Relaxed surfaces of PtCo3 (Pm-3m)

Miller indices refer to the conventional cell with roughly a = 3.6 Å. A slab's termination, or an adsorbate's site, needn't be the most stable one. Unless it was free, the lattice is the bulk crystal's, which may come from another functional.

A (111) slab with O added as an adsorbate (Co36OPt12, net moment 71.8 μB), relaxed in RPBE with the first 24 atoms held:
49
Lattice="7.8366 4.5245 0 0 9.049 0 0 0 20.6186" pbc="T T F"
Pt 0 3.016 5.814
Pt 5.224 3.016 5.814
Pt 2.612 7.541 5.814
Co 1.257 0.726 5.947
Co 2.612 3.073 5.947
Co 1.355 5.25 5.947
Co 3.869 5.25 5.947
Co 6.58 5.25 5.947
Co 0 7.598 5.947
Co 5.224 7.598 5.947
Co 3.968 9.775 5.947
Co 6.481 9.775 5.947
Co 0 1.498 7.937
Co 1.315 3.775 7.937
Co 3.91 3.775 7.937
Co 6.539 3.775 7.937
Co 2.612 6.023 7.937
Co 1.297 8.3 7.937
Co 3.927 8.3 7.937
Co 6.522 8.3 7.937
Co 5.224 10.547 7.937
Pt 2.612 1.508 8.034
Pt 0 6.033 8.034
Pt 5.224 6.033 8.034
Pt 0.013 0.007 10.09
Pt 2.612 4.509 10.09
Pt 5.211 9.057 10.09
Co 1.321 2.254 10.208
Co 3.904 2.254 10.208
Co 5.228 4.531 10.161
Co 1.303 6.781 10.161
Co 3.922 6.781 10.161
Co 6.524 6.787 10.161
Co 2.612 9.066 10.208
Co 7.833 9.055 10.161
Co 6.538 11.311 10.161
Co 1.247 5.3 12.159
Co 3.978 5.3 12.158
Co 6.483 5.319 12.158
Co 0.011 7.479 12.158
Co 5.214 7.479 12.159
Co 6.579 9.844 12.158
Co 1.287 0.743 12.257
Co 2.613 3.036 12.258
Pt 5.276 3.046 12.273
Pt 2.612 7.482 12.273
Pt 7.786 7.57 12.273
Co 3.936 9.794 12.258
O 2.611 1.507 13.366

A (111) slab with O added as an adsorbate (Co36OPt12, net moment 71.3 μB), relaxed in RPBE with the first 24 atoms held:
49
Lattice="7.8366 4.5245 0 0 9.049 0 0 0 20.6186" pbc="T T F"
Pt 0 3.016 5.814
Pt 5.224 3.016 5.814
Pt 2.612 7.541 5.814
Co 1.257 0.726 5.947
Co 2.612 3.073 5.947
Co 1.355 5.25 5.947
Co 3.869 5.25 5.947
Co 6.58 5.25 5.947
Co 0 7.598 5.947
Co 5.224 7.598 5.947
Co 3.968 9.775 5.947
Co 6.481 9.775 5.947
Co 0 1.498 7.937
Co 1.315 3.775 7.937
Co 3.91 3.775 7.937
Co 6.539 3.775 7.937
Co 2.612 6.023 7.937
Co 1.297 8.3 7.937
Co 3.927 8.3 7.937
Co 6.522 8.3 7.937
Co 5.224 10.547 7.937
Pt 2.612 1.508 8.034
Pt 0 6.033 8.034
Pt 5.224 6.033 8.034
Pt 0 0 10.053
Pt 2.612 4.524 10.083
Pt 5.224 9.049 10.083
Co 1.324 2.24 10.199
Co 3.901 2.252 10.169
Co 0 4.544 10.169
Co 5.235 4.551 10.199
Co 1.278 6.783 10.199
Co 3.935 6.777 10.169
Co 6.513 6.764 10.199
Co 2.601 9.076 10.199
Co 6.559 11.307 10.199
Co 2.601 2.958 12.165
Co 1.262 5.318 12.165
Co 3.974 5.298 12.165
Co 5.236 7.483 12.165
Co 3.862 9.822 12.165
Co 6.575 9.842 12.165
Co 1.38 0.797 12.262
Pt 5.171 2.985 12.273
Pt 0 3.078 12.273
Co 6.457 5.321 12.262
Co 0 7.456 12.262
Pt 2.666 7.51 12.273
O 0 0 13.29
